Relaxed structures from a DFT study of O on C's site in a stack of monoclinic HfO2(001) between TaC(001) electrodes

They can include metastable forms and reference structures, such as a clean host or a free molecule. Learned potentials proposed many of the starting structures, and made any amorphous part.

A periodic cell (C64Hf60O121Ta65), relaxed in r2SCAN:
310
Lattice="11.465 0 0 0.1213 11.555 0 0.0955 0.932 28.1631" pbc="T T T"
Ta 11.344 0.483 0.03
C 10.856 2.723 0.016
C 3.813 3.558 -0.002
C 8.287 4.511 -0.002
C 1.19 5.378 -0.003
Ta 3.348 5.735 0.04
Ta 5.146 8.568 0.04
Ta 9.746 9.382 0.02
C 9.129 0.07 0.068
Ta 4.208 1.349 0.068
Ta 8.762 2.336 0.082
Ta 1.573 3.161 0.08
Ta 6.062 3.946 0.082
Ta 7.922 6.663 0.063
Ta 0.834 7.588 0.062
C 4.837 10.71 0.089
Ta 7.076 11.221 0.093
Ta 10.48 4.995 0.203
Ta 5.588 6.25 2.145
C 11.318 0.495 2.221
Ta 2.045 0.931 2.205
C 4.266 1.367 2.22
Ta 6.503 1.833 2.187
C 8.689 2.278 2.247
Ta 10.868 2.672 2.248
C 1.628 3.152 2.227
Ta 3.852 3.604 2.234
C 6.042 4.041 2.244
C 10.472 4.949 2.248
C 3.429 5.818 2.214
C 7.835 6.719 2.208
Ta 10.07 7.216 2.242
C 0.811 7.603 2.231
Ta 3.008 8.031 2.208
C 5.229 8.492 2.202
Ta 7.457 8.933 2.23
C 9.653 9.388 2.214
Ta 0.395 9.851 2.23
C 2.602 10.263 2.207
C 7.028 11.155 2.232
Ta 9.262 11.574 2.247
Ta 8.205 4.515 2.275
Ta 1.277 5.382 2.261
Ta 4.796 10.695 2.259
C 2.054 0.937 4.422
Ta 4.277 1.365 4.44
C 6.47 1.821 4.445
Ta 1.605 3.149 4.425
C 3.838 3.599 4.439
C 8.265 4.497 4.444
Ta 10.471 4.966 4.447
Ta 3.443 5.834 4.44
C 5.626 6.265 4.435
Ta 7.822 6.699 4.435
C 3.008 8.04 4.425
Ta 5.199 8.479 4.442
C 0.39 9.828 4.425
C 4.796 10.708 4.45
Ta 7.013 11.185 4.438
C 9.225 11.616 4.441
Ta 11.313 0.498 4.456
Ta 8.675 2.285 4.461
C 10.896 2.718 4.483
Ta 6.055 4.046 4.452
C 1.212 5.377 4.465
C 10.056 7.161 4.484
Ta 0.813 7.604 4.492
C 7.428 8.929 4.452
Ta 9.666 9.362 4.461
Ta 2.582 10.255 4.461
Ta 2.107 1.006 6.63
C 4.264 1.379 6.641
Ta 3.78 3.61 6.637
Ta 8.293 4.484 6.609
Ta 3.008 8.001 6.635
Ta 7.44 8.931 6.611
Ta 0.34 9.802 6.613
Ta 4.856 10.697 6.642
Ta 9.155 11.586 6.636
C 11.305 0.506 6.654
Ta 6.415 1.833 6.696
C 8.674 2.273 6.651
C 1.631 3.166 6.684
C 6.036 4.045 6.651
C 10.474 4.956 6.697
Ta 1.212 5.349 6.678
C 3.422 5.816 6.68
Ta 5.652 6.269 6.728
C 7.832 6.705 6.678
C 0.782 7.594 6.679
C 5.216 8.483 6.696
C 9.626 9.386 6.694
C 2.579 10.272 6.663
C 7.007 11.153 6.666
Ta 10.923 2.764 6.751
Ta 9.992 7.173 6.761
Ta 11.342 0.528 8.706
Ta 2.507 10.271 8.746
Ta 4.226 1.323 8.805
Ta 8.691 2.276 8.791
Ta 5.998 3.919 8.806
C 8.251 4.451 8.837
Ta 0.833 7.626 8.826
O 7.438 9.109 8.768
Ta 9.796 9.549 8.847
C 0.378 9.865 8.839
C 2.081 0.963 8.851
Ta 1.655 3.147 8.906
C 3.821 3.584 8.858
Ta 10.539 4.933 8.892
Ta 3.386 5.797 8.882
C 5.632 6.213 8.941
Ta 7.836 6.416 8.86
C 2.974 8.042 8.889
Ta 5.003 8.555 8.87
C 4.784 10.679 8.929
Ta 7.02 11.286 8.858
C 9.234 11.62 8.852
C 6.467 1.809 8.97
C 1.203 5.386 8.979
C 10.872 2.71 9.134
C 9.909 7.2 9.053
O 5.598 8.25 10.799
O 4.485 1.452 10.93
O 8.447 2.357 10.944
O 7.792 6.451 10.934
O 0.238 7.772 10.926
O 3.68 5.623 11.03
O 1.53 11.206 10.997
O 7.065 11.331 11.003
O 1.753 2.874 11.118
O 6.049 3.97 11.13
Hf 5.744 6.061 11.114
O 9.955 10.135 11.104
O 10.32 5.028 11.235
Hf 6.453 1.917 11.296
Hf 10.22 2.999 11.395
Hf 9.732 6.978 11.363
O 3.03 8.687 11.399
Hf 2.736 1.004 11.722
Hf 11.436 10.987 12.139
Hf 2.661 4.331 12.227
Hf 8.266 10.403 12.25
Hf 1.561 7.892 12.3
O 10.609 1.271 12.43
Hf 4.693 9.094 12.351
O 8.572 8.375 12.52
O 1.639 5.963 12.728
O 3.822 10.922 12.672
O 5.552 7.182 13.142
O 3.246 2.499 13.237
O 0.913 9.549 13.326
O 9.185 3.119 13.416
O 6.546 9.779 13.417
O 1.54 0.528 13.502
O 5.916 1.731 13.528
O 11.046 7.284 13.52
O 4.158 4.886 13.625
O 1.07 3.852 13.795
O 8.319 6.061 13.766
O 10.094 10.698 13.799
O 3.455 8.511 13.971
Hf 7.419 7.782 14.104
Hf 9.437 1.228 14.269
Hf 2.66 10.488 14.425
Hf 4.893 3.205 14.487
Hf 0.468 5.715 14.483
Hf 6.454 11.485 14.699
Hf 1.664 2.19 14.773
Hf 8.55 4.43 14.822
Hf 4.206 6.692 14.8
Hf 10.889 8.997 14.838
O 11.174 1.736 15.204
O 6.589 4.102 15.169
O 8.9 8.624 15.236
O 4.424 11.129 15.185
O 2.141 6.402 15.262
O 10.489 4.76 15.668
O 6.053 7.077 15.742
O 8.271 11.774 15.694
O 3.539 2.487 15.813
O 1.38 9.387 15.816
O 8.898 2.603 16.025
O 11.318 7.217 16.132
O 6.65 9.734 16.125
O 2.157 11.851 16.062
O 4.387 4.969 16.204
O 5.858 1.186 16.393
O 1.301 3.308 16.568
O 3.747 7.838 16.585
O 10.546 10.147 16.562
O 8.25 5.513 16.656
Hf 3.916 0.591 16.995
Hf 10.776 2.882 16.973
Hf 1.75 7.55 17.044
Hf 8.521 9.811 16.979
Hf 6.252 5.229 17.08
Hf 7.607 1.611 17.373
Hf 9.967 6.24 17.442
Hf 5.455 8.57 17.39
Hf 0.836 10.821 17.409
Hf 3.052 3.936 17.458
O 11.246 1.073 17.777
O 9.014 8.014 17.831
O 4.496 10.36 17.817
O 6.735 3.434 17.87
O 2.167 5.753 17.883
O 8.602 11.474 18.323
O 3.934 2.232 18.371
O 10.845 4.535 18.356
O 6.302 6.852 18.419
O 1.751 9.149 18.423
O 9.303 2.473 18.635
O 2.515 11.708 18.625
O 7.094 9.401 18.691
O 4.778 4.77 18.815
O 0.182 7.104 18.757
O 6.495 1.253 19.166
O 1.98 3.614 19.247
O 4.348 8.221 19.231
O 8.922 5.92 19.323
O 11.273 10.524 19.254
Hf 10.166 0.749 19.587
Hf 3.398 10.019 19.628
Hf 5.655 3.074 19.68
Hf 1.097 5.43 19.675
Hf 7.972 7.728 19.679
Hf 2.421 1.767 19.984
Hf 9.386 4.091 20.02
Hf 7.138 11.037 20.035
Hf 4.839 6.466 20.104
Hf 0.213 8.729 20.116
O 0.415 1.477 20.396
O 9.675 8.518 20.413
O 5.135 10.716 20.443
O 2.841 6.07 20.525
O 7.402 3.662 20.554
O 4.294 2.086 20.942
O 9.005 11.295 20.928
O 11.255 4.382 20.981
O 6.721 6.676 21.076
O 2.113 9.023 21.07
O 9.62 2.205 21.241
O 2.821 11.484 21.203
O 7.378 9.185 21.301
O 0.59 6.827 21.392
O 5.19 4.483 21.532
O 2.036 2.805 21.835
O 4.431 7.598 21.836
O 6.754 12.193 21.877
O 9.054 4.95 21.965
O 11.277 9.737 21.991
Hf 4.742 11.809 22.197
Hf 11.494 2.481 22.256
Hf 2.484 7.18 22.319
Hf 9.226 9.495 22.288
Hf 7.102 4.753 22.371
Hf 8.331 1.442 22.624
Hf 3.697 3.477 22.618
Hf 10.811 5.723 22.715
Hf 1.569 10.534 22.677
O 9.658 7.473 22.817
Hf 6.165 8.15 22.766
O 3.146 5.423 23.146
O 0.627 12.296 23.116
O 5.32 10.092 23.193
O 4.559 1.868 23.526
O 7.262 3.048 23.498
O 9.161 11.298 23.486
O 0.231 4.045 23.575
O 6.953 6.35 23.709
O 2.436 8.838 23.734
O 3.257 11.418 23.695
O 9.954 2.153 23.858
O 7.856 9.007 23.908
O 1.044 6.66 24.058
O 4.97 7.921 24.417
O 2.777 3.322 24.518
O 9.821 5.391 24.621
O 0.59 10.336 24.603
Hf 8.805 7.127 24.66
Hf 4.067 9.772 24.797
Hf 10.703 11.804 24.823
Hf 2.255 5.227 25.023
Hf 3.247 1.451 25.163
Hf 0.698 8.434 25.165
O 10.313 8.167 25.3
Hf 10.611 3.551 25.417
Hf 6.754 2.726 25.9
Hf 5.659 6.693 25.889
Hf 7.6 10.162 25.863
O 7.214 12.162 25.93
O 11.353 1.656 26.005
O 6.167 4.765 25.989
O 3.575 6.357 25.995
O 4.746 2.143 26.13
O 8.739 3.165 26.117
O 0.917 4.342 26.133
O 7.546 7.742 26.115
O 5.571 9.784 26.097
O 9.601 10.643 26.072
O 3.1 11.175 26.078
C 2.177 1.872 28.008
C 6.609 2.736 28.118
C 5.695 7.142 28.071
C 3.135 8.968 28.07
C 7.567 9.911 28.086
C 0.511 10.764 28.095
Ta 2.693 11.198 28.148
C 10.154 8.098 28.154

A periodic cell (C65Hf60O120Ta65), relaxed in r2SCAN:
310
Lattice="11.465 0 0 0.1213 11.555 0 0.0955 0.932 28.1631" pbc="T T T"
Ta 11.371 0.461 0.046
C 10.895 2.701 0.043
C 3.854 3.536 0.02
C 8.326 4.488 0.011
C 1.232 5.352 0.022
C 10.097 7.138 0.01
Ta 5.182 8.552 0.044
Ta 9.779 9.366 0.03
C 9.17 0.048 0.082
Ta 4.25 1.327 0.088
Ta 8.803 2.323 0.105
Ta 1.605 3.132 0.102
Ta 6.103 3.932 0.098
Ta 3.392 5.699 0.054
Ta 7.956 6.636 0.07
Ta 0.878 7.565 0.075
C 4.872 10.688 0.102
Ta 7.122 11.197 0.109
Ta 10.521 4.968 0.218
C 11.364 0.471 2.245
Ta 2.092 0.902 2.235
C 4.308 1.342 2.241
Ta 6.541 1.804 2.216
C 3.471 5.791 2.224
Ta 5.636 6.226 2.161
C 7.879 6.695 2.221
C 0.853 7.579 2.24
Ta 3.053 8.016 2.225
C 5.274 8.468 2.21
Ta 7.504 8.902 2.191
C 9.695 9.364 2.232
C 2.645 10.238 2.219
C 8.734 2.249 2.272
Ta 10.921 2.641 2.27
C 1.671 3.124 2.251
Ta 3.892 3.568 2.254
C 6.085 4.016 2.257
Ta 8.257 4.49 2.285
C 10.516 4.921 2.267
Ta 1.315 5.356 2.28
Ta 10.114 7.19 2.266
Ta 0.43 9.826 2.25
Ta 4.841 10.679 2.273
C 7.071 11.13 2.258
Ta 9.303 11.556 2.267
Ta 3.486 5.793 4.446
C 5.677 6.237 4.441
C 3.055 8.01 4.436
Ta 5.278 8.456 4.45
Ta 11.372 0.478 4.486
C 2.105 0.909 4.461
Ta 4.323 1.351 4.457
C 6.52 1.795 4.475
Ta 8.724 2.248 4.479
C 10.936 2.689 4.509
Ta 1.651 3.13 4.462
C 3.885 3.566 4.465
Ta 6.106 4.023 4.457
C 8.309 4.469 4.473
Ta 10.512 4.911 4.479
C 1.257 5.348 4.48
Ta 7.876 6.691 4.451
C 10.098 7.137 4.485
Ta 0.845 7.565 4.489
C 7.482 8.907 4.453
Ta 9.685 9.351 4.476
C 0.437 9.8 4.455
Ta 2.647 10.228 4.48
C 4.852 10.681 4.463
Ta 7.056 11.13 4.455
C 9.273 11.584 4.48
Ta 3.08 7.968 6.641
C 11.372 0.464 6.71
Ta 2.128 0.944 6.679
C 4.314 1.347 6.685
Ta 6.515 1.79 6.727
C 8.726 2.241 6.694
C 1.681 3.131 6.712
Ta 3.873 3.59 6.674
C 6.092 4.015 6.677
Ta 8.304 4.457 6.667
C 10.51 4.918 6.713
Ta 1.269 5.336 6.693
C 3.468 5.784 6.689
Ta 5.68 6.24 6.713
C 7.882 6.683 6.671
Ta 10.058 7.147 6.716
C 0.833 7.57 6.684
C 5.274 8.455 6.662
Ta 7.479 8.936 6.705
C 9.681 9.364 6.707
Ta 0.407 9.792 6.653
C 2.645 10.225 6.688
Ta 4.883 10.663 6.652
C 7.063 11.131 6.695
Ta 9.255 11.576 6.694
Ta 10.936 2.692 6.792
Ta 11.453 0.45 8.843
Ta 6.091 3.931 8.844
C 8.292 4.461 8.842
Ta 0.814 7.578 8.831
Ta 5.285 8.508 8.838
Ta 9.693 9.459 8.848
Ta 2.664 10.125 8.766
C 2.171 0.927 8.894
Ta 4.261 1.293 8.859
Ta 8.757 2.218 8.851
Ta 1.683 3.173 8.914
C 3.878 3.552 8.868
Ta 10.506 4.93 8.867
Ta 3.412 5.815 8.889
C 5.68 6.187 8.941
Ta 7.89 6.664 8.851
C 3.032 7.975 8.853
C 0.45 9.807 8.858
Ta 7.026 11.149 8.888
C 9.294 11.598 8.931
C 6.513 1.781 9.003
C 1.252 5.36 8.986
C 10.029 7.131 9.017
C 7.498 8.929 8.97
C 4.838 10.647 8.956
C 10.909 2.696 9.178
O 7.819 6.423 10.935
O 0.193 7.742 10.923
O 5.491 8.183 10.867
O 1.115 11.681 10.949
O 4.485 1.469 10.973
O 8.44 2.398 10.961
O 3.713 5.659 11.028
O 1.76 2.963 11.101
O 6.071 3.972 11.109
Hf 5.783 6.095 11.138
O 2.864 8.94 11.246
O 9.88 10.054 11.222
O 10.324 5.083 11.343
Hf 6.455 1.98 11.359
Hf 10.191 3.064 11.444
Hf 9.723 7.003 11.47
Hf 2.652 1.092 11.692
Hf 7.952 10.26 11.749
Hf 2.639 4.407 12.222
Hf 11.274 11.057 12.232
Hf 1.543 7.978 12.257
Hf 4.553 9.13 12.307
O 10.537 1.371 12.498
O 8.369 8.384 12.457
O 3.693 10.976 12.629
O 1.658 6.059 12.742
O 7.941 11.909 12.914
O 3.194 2.564 13.225
O 5.485 7.242 13.191
O 0.883 9.604 13.278
O 6.377 9.853 13.259
O 9.115 3.219 13.413
O 1.495 0.597 13.5
O 5.843 1.792 13.543
O 10.978 7.35 13.478
O 4.142 4.93 13.608
O 1.03 3.923 13.773
O 8.244 6.19 13.852
O 3.31 8.499 13.851
O 10.33 10.899 14.094
Hf 7.315 7.933 14.155
Hf 9.392 1.289 14.27
Hf 2.587 10.554 14.396
Hf 4.831 3.264 14.508
Hf 0.419 5.779 14.456
Hf 6.389 11.523 14.575
Hf 1.609 2.253 14.76
Hf 8.499 4.513 14.821
Hf 4.152 6.713 14.785
Hf 10.89 9.076 14.862
O 4.398 11.137 15.131
O 11.115 1.863 15.182
O 6.548 4.133 15.163
O 8.911 8.716 15.177
O 2.097 6.402 15.275
O 8.181 11.765 15.627
O 10.449 4.814 15.664
O 3.489 2.502 15.809
O 5.995 7.048 15.76
O 1.363 9.429 15.806
O 8.841 2.62 16.012
O 6.624 9.619 15.972
O 2.121 11.885 16.046
O 11.295 7.245 16.118
O 4.339 4.962 16.182
O 5.817 1.164 16.349
O 3.702 7.892 16.531
O 1.262 3.341 16.574
O 8.215 5.495 16.703
O 10.527 10.084 16.676
Hf 8.484 9.823 16.941
Hf 3.888 0.6 16.968
Hf 10.728 2.917 16.967
Hf 1.714 7.563 17.037
Hf 6.208 5.236 17.076
Hf 7.557 1.616 17.337
Hf 9.945 6.259 17.433
Hf 5.424 8.565 17.359
Hf 0.815 10.844 17.418
Hf 3.012 3.947 17.459
O 11.206 1.091 17.746
O 6.673 3.42 17.84
O 8.945 8.011 17.785
O 4.483 10.368 17.782
O 2.16 5.782 17.89
O 8.578 11.493 18.282
O 3.906 2.237 18.357
O 10.827 4.559 18.356
O 6.275 6.865 18.416
O 1.729 9.162 18.418
O 9.269 2.499 18.619
O 7.056 9.43 18.635
O 2.501 11.716 18.612
O 0.156 7.123 18.744
O 4.757 4.783 18.804
O 6.468 1.258 19.148
O 4.314 8.222 19.203
O 1.967 3.633 19.253
O 8.919 5.952 19.332
O 11.289 10.569 19.286
Hf 10.141 0.775 19.568
Hf 3.383 10.024 19.61
Hf 5.634 3.08 19.667
Hf 1.079 5.451 19.672
Hf 7.945 7.744 19.654
Hf 2.406 1.776 19.977
Hf 9.371 4.11 20.01
Hf 7.118 11.047 20.011
Hf 4.821 6.476 20.098
Hf 0.199 8.75 20.108
O 0.395 1.513 20.369
O 9.655 8.547 20.377
O 5.118 10.719 20.425
O 7.383 3.688 20.523
O 2.828 6.075 20.525
O 4.282 2.088 20.933
O 8.986 11.308 20.905
O 11.245 4.391 20.977
O 6.707 6.687 21.067
O 2.106 9.031 21.063
O 9.601 2.216 21.229
O 2.808 11.492 21.194
O 7.36 9.193 21.273
O 0.579 6.836 21.383
O 5.175 4.485 21.526
O 2.028 2.799 21.836
O 4.419 7.607 21.829
O 6.741 12.195 21.86
O 9.043 4.952 21.959
O 11.267 9.727 21.994
Hf 11.482 2.483 22.243
Hf 4.729 11.807 22.187
Hf 2.474 7.182 22.315
Hf 9.213 9.499 22.267
Hf 7.091 4.75 22.36
Hf 8.323 1.436 22.612
Hf 3.689 3.475 22.616
Hf 10.806 5.721 22.704
Hf 1.566 10.532 22.671
O 9.655 7.477 22.797
Hf 6.16 8.149 22.758
O 3.136 5.421 23.142
O 0.61 12.289 23.089
O 5.311 10.087 23.18
O 4.555 1.864 23.519
O 7.264 3.044 23.475
O 9.159 11.293 23.473
O 0.233 4.043 23.566
O 6.946 6.341 23.704
O 2.436 8.835 23.731
O 3.251 11.415 23.696
O 9.952 2.151 23.849
O 7.853 8.999 23.89
O 1.044 6.663 24.055
O 4.975 7.911 24.419
O 2.787 3.321 24.528
O 9.819 5.385 24.608
Hf 8.807 7.123 24.639
O 0.599 10.34 24.601
Hf 4.076 9.765 24.797
Hf 10.705 11.805 24.813
Hf 2.257 5.226 25.025
Hf 3.266 1.449 25.167
Hf 0.699 8.436 25.161
O 10.317 8.15 25.3
Hf 10.623 3.544 25.406
Hf 6.781 2.705 25.929
Hf 5.681 6.675 25.887
Hf 7.624 10.147 25.884
O 7.245 12.152 25.946
O 11.365 1.648 26.005
O 6.199 4.751 26.007
O 3.601 6.321 26.005
O 4.769 2.129 26.14
O 8.766 3.151 26.133
O 0.918 4.343 26.137
O 7.568 7.725 26.114
O 5.589 9.775 26.089
O 9.632 10.632 26.07
O 3.126 11.172 26.088
C 2.211 1.853 28.032
C 6.648 2.72 28.14
C 5.731 7.117 28.076
C 3.169 8.948 28.084
C 7.6 9.892 28.09
C 0.549 10.743 28.109
Ta 2.721 11.183 28.158
